Relaxed structures from a DFT study of a free-standing 0.61 nm thick (110) film of NiAl (Pm-3m); 3 atomic layers, with 8.6 Cl atoms/nm² adsorbed in an ordered layer on the top face

They can include metastable forms, forms that only their symmetry keeps from distorting, and reference structures, such as a clean host or a free molecule. Many lattices were held, and may come from another functional.

A film (3 Al, 1 Cl and 3 Ni atoms), relaxed in PBEsol:
7
Lattice="2.8616 0 0 0 4.0469 0 0 0 19" pbc="T T F"
Al 1.438 2.031 7.39
Ni 0.006 0.009 7.53
Al 1.436 0.004 9.407
Ni 0.005 2.026 9.569
Ni 0.004 4.041 11.266
Al 1.434 2.013 11.635
Cl 1.435 2.065 13.772

A film (3 Al, 1 Cl and 3 Ni atoms), relaxed in PBEsol:
7
Lattice="2.8616 0 0 0 4.0469 0 0 0 19" pbc="T T F"
Al 1.534 2.003 7.392
Ni 0.104 4.028 7.552
Al 1.536 4.037 9.432
Ni 0.106 2.004 9.562
Ni 0.108 3.915 11.325
Al 1.54 1.94 11.595
Cl 0.114 1.008 13.31

A film (3 Al, 1 Cl and 3 Ni atoms), relaxed in r2SCAN:
7
Lattice="2.8616 0 0 0 4.0469 0 0 0 19" pbc="T T F"
Al 1.504 1.869 7.42
Ni 0.073 3.893 7.577
Al 1.504 3.883 9.455
Ni 0.073 1.867 9.586
Ni 0.073 4.005 11.348
Al 1.504 1.936 11.62
Cl 0.073 2.831 13.347

A film (3 Al, 1 Cl and 3 Ni atoms), relaxed in PBEsol:
7
Lattice="2.8616 0 0 0 4.0469 0 0 0 19" pbc="T T F"
Al 1.435 1.972 7.354
Ni 0.004 3.992 7.506
Al 1.435 4.011 9.397
Ni 0.004 1.98 9.526
Ni 0.004 3.947 11.328
Al 1.435 2.016 11.477
Cl 1.435 0.678 13.263

A film (3 Al, 1 Cl and 3 Ni atoms), relaxed in r2SCAN:
7
Lattice="2.8616 0 0 0 4.0469 0 0 0 19" pbc="T T F"
Al 1.435 1.968 7.359
Ni 0.004 3.987 7.507
Al 1.435 4.005 9.394
Ni 0.004 1.972 9.52
Ni 0.004 3.933 11.322
Al 1.435 2.003 11.468
Cl 1.435 0.729 13.281
